Relaxed structures: Fm-3m VN(100) on P63/mmc Pt2B(0001)

7 cells of VN(100) on 8 of Pt2B(0001), with [011] along [11-20]; the film is strained by +0.9% and −0.2% in the plane and +0.1% along its normal. The learned potential PET-MAD placed the film on the substrate, for up to three pairs of terminations. DFT then relaxed up to 6 Å on each side of the interface, with the rest of the substrate held and the rest of the film rigid, and the same atoms of each slab alone.

The interface (24 B, 42 N, 48 Pt and 42 V atoms), relaxed in r2SCAN+rVV10:
156
Lattice="2.9233 0 0 0 20.253 0 0 0 40.32" pbc="T T F"
Pt 0.002 1.683 7.183
Pt 1.464 4.215 7.183
Pt 0.002 6.747 7.183
Pt 1.464 9.278 7.183
Pt 0.002 11.81 7.183
Pt 1.464 14.341 7.183
Pt 0.002 16.873 7.183
Pt 1.464 19.405 7.183
B 1.467 0.843 8.525
B 0.005 3.375 8.525
B 1.467 5.906 8.525
B 0.005 8.438 8.525
B 1.467 10.97 8.525
B 0.005 13.501 8.525
B 1.467 16.033 8.525
B 0.005 18.564 8.525
Pt 0.003 1.691 9.978
Pt 1.465 4.222 9.978
Pt 0.003 6.754 9.978
Pt 1.465 9.286 9.978
Pt 0.003 11.817 9.978
Pt 1.465 14.349 9.978
Pt 0.003 16.881 9.978
Pt 1.465 19.412 9.978
Pt 1.462 0.844 12.352
Pt 0 3.376 12.352
Pt 1.462 5.907 12.352
Pt 0 8.439 12.352
Pt 1.462 10.97 12.352
Pt 0 13.502 12.352
Pt 1.462 16.034 12.352
Pt 0 18.565 12.352
B 0 1.688 13.738
B 1.462 4.219 13.738
B 0 6.751 13.738
B 1.462 9.283 13.738
B 0 11.814 13.738
B 1.462 14.346 13.738
B 0 16.878 13.738
B 1.462 19.409 13.738
Pt 1.462 0.844 15.125
Pt 0 3.376 15.125
Pt 1.462 5.907 15.125
Pt 0 8.439 15.125
Pt 1.462 10.97 15.125
Pt 0 13.502 15.125
Pt 1.462 16.034 15.125
Pt 0 18.565 15.125
Pt 2.913 0.111 17.455
Pt 1.452 2.618 17.494
Pt 2.916 5.118 17.463
Pt 1.452 7.628 17.494
Pt 2.908 10.14 17.487
Pt 1.435 12.73 17.539
Pt 2.895 15.286 17.484
Pt 1.438 17.801 17.57
B 2.894 11.857 18.835
B 1.427 14.435 18.849
B 1.456 19.519 18.809
B 2.922 1.758 18.884
B 1.439 4.294 18.867
B 2.916 6.826 18.858
B 1.453 9.354 18.879
B 2.898 16.926 18.935
Pt 2.922 0.015 20.181
Pt 2.872 5.187 20.181
Pt 2.919 10.253 20.239
Pt 2.877 15.164 20.235
Pt 1.491 2.609 20.28
Pt 1.456 7.745 20.308
Pt 1.431 12.691 20.322
Pt 1.429 17.796 20.352
N 1.407 12.574 22.487
N 1.415 18.289 22.497
N 1.336 6.772 22.691
N 1.328 3.889 22.769
V 2.6 5.325 22.819
V 0.004 11.178 22.84
V 2.819 13.964 22.844
V 0.022 19.689 22.817
N 1.421 0.943 22.884
V 0.026 2.43 22.851
V 0.038 8.231 22.856
N 1.426 9.689 22.931
N 1.393 15.438 22.918
V 2.831 16.9 22.872
V 1.399 12.55 24.649
V 1.444 6.794 24.715
V 1.412 18.364 24.651
V 1.224 0.954 24.814
N 2.825 2.426 24.844
V 1.449 3.861 24.756
N 2.881 5.328 24.839
V 1.214 9.681 24.85
N 2.902 13.982 24.85
N 2.9 16.917 24.844
N 2.803 19.771 24.85
N 2.82 8.213 24.852
N 2.8 11.131 24.854
V 1.54 15.439 24.853
N 1.401 12.555 26.832
N 1.407 18.343 26.83
N 1.451 0.979 26.896
V 2.904 2.441 26.933
N 1.343 3.884 26.871
V 2.677 5.327 26.942
N 1.35 6.758 26.855
V 2.923 8.183 26.942
N 1.455 9.662 26.907
V 0.082 11.147 26.946
V 2.725 13.967 26.941
N 1.326 15.448 26.909
V 2.74 16.925 26.935
V 0.083 19.751 26.944
V 1.398 0.986 28.923
N 2.86 2.433 28.923
V 1.398 3.88 28.923
N 2.86 5.326 28.923
V 1.398 6.773 28.923
N 2.86 8.22 28.923
V 1.398 9.666 28.923
N 2.86 11.113 28.923
V 1.398 12.56 28.923
N 2.86 14.006 28.923
V 1.398 15.453 28.923
N 2.86 16.899 28.923
V 1.398 18.346 28.923
N 2.86 19.793 28.923
N 1.403 0.984 30.956
N 1.403 3.877 30.956
N 1.403 6.771 30.956
N 1.403 9.664 30.956
N 1.403 12.557 30.956
N 1.403 15.451 30.956
N 1.403 18.344 30.956
V 2.863 2.429 31.062
V 2.863 5.323 31.062
V 2.863 8.216 31.062
V 2.863 11.109 31.062
V 2.863 14.002 31.062
V 2.863 16.896 31.062
V 2.863 19.789 31.062
V 1.398 0.988 32.863
V 1.398 3.881 32.863
V 1.398 6.774 32.863
V 1.398 9.668 32.863
V 1.398 12.561 32.863
V 1.398 15.454 32.863
V 1.398 18.347 32.863
N 2.864 2.437 33.108
N 2.864 5.33 33.108
N 2.864 8.223 33.108
N 2.864 11.116 33.108
N 2.864 14.01 33.108
N 2.864 16.903 33.108
N 2.864 19.796 33.108

The strained slab of Fm-3m VN(100) alone (42 N and 42 V atoms), relaxed in r2SCAN+rVV10:
84
Lattice="2.9233 0 0 0 20.253 0 0 0 24" pbc="T T F"
N 0.583 5.634 6.711
N 0.869 11.411 6.709
N 0.591 17.189 6.71
N 0.744 2.742 6.821
N 0.743 20.077 6.832
N 0.714 8.521 6.859
N 0.718 14.304 6.87
V 2.035 4.258 7.028
V 2.347 10.032 7.046
V 2.053 18.568 7.032
V 2.363 1.288 7.067
V 2.015 7.021 7.052
V 2.352 12.786 7.05
V 2.022 15.809 7.053
V 0.806 5.615 8.814
V 0.629 11.411 8.808
V 0.798 17.206 8.816
V 0.7 2.724 8.882
V 0.722 8.519 8.918
V 0.711 14.3 8.928
V 0.688 20.1 8.894
N 2.166 1.286 8.984
N 2.204 4.175 8.951
N 2.213 7.062 8.967
N 2.151 9.969 8.963
N 2.148 12.85 8.966
N 2.206 15.759 8.965
N 2.198 18.646 8.953
N 0.679 2.739 10.992
N 0.725 5.623 10.964
N 0.722 8.522 11.006
N 0.728 11.411 10.96
N 0.744 14.302 11.009
N 0.737 17.197 10.964
N 0.678 20.082 10.996
V 2.069 1.286 11.083
V 2.173 4.195 11.087
V 2.188 7.041 11.081
V 2.177 10.005 11.088
V 2.214 12.816 11.081
V 2.229 15.782 11.087
V 2.164 18.616 11.086
N 2.183 1.286 13.05
V 0.722 2.733 13.05
N 2.183 4.179 13.05
V 0.722 5.626 13.05
N 2.183 7.073 13.05
V 0.722 8.519 13.05
N 2.183 9.966 13.05
V 0.722 11.413 13.05
N 2.183 12.859 13.05
V 0.722 14.306 13.05
N 2.183 15.753 13.05
V 0.722 17.199 13.05
N 2.183 18.646 13.05
V 0.722 20.093 13.05
N 0.726 2.731 15.082
N 0.726 5.624 15.082
N 0.726 8.517 15.082
N 0.726 11.411 15.082
N 0.726 14.304 15.082
N 0.726 17.197 15.082
N 0.726 20.09 15.082
V 2.186 1.282 15.188
V 2.186 4.176 15.188
V 2.186 7.069 15.188
V 2.186 9.962 15.188
V 2.186 12.856 15.188
V 2.186 15.749 15.188
V 2.186 18.642 15.188
V 0.722 2.734 16.989
V 0.722 5.627 16.989
V 0.722 8.521 16.989
V 0.722 11.414 16.989
V 0.722 14.307 16.989
V 0.722 17.201 16.989
V 0.722 20.094 16.989
N 2.188 1.29 17.234
N 2.188 4.183 17.234
N 2.188 7.076 17.234
N 2.188 9.97 17.234
N 2.188 12.863 17.234
N 2.188 15.756 17.234
N 2.188 18.649 17.234
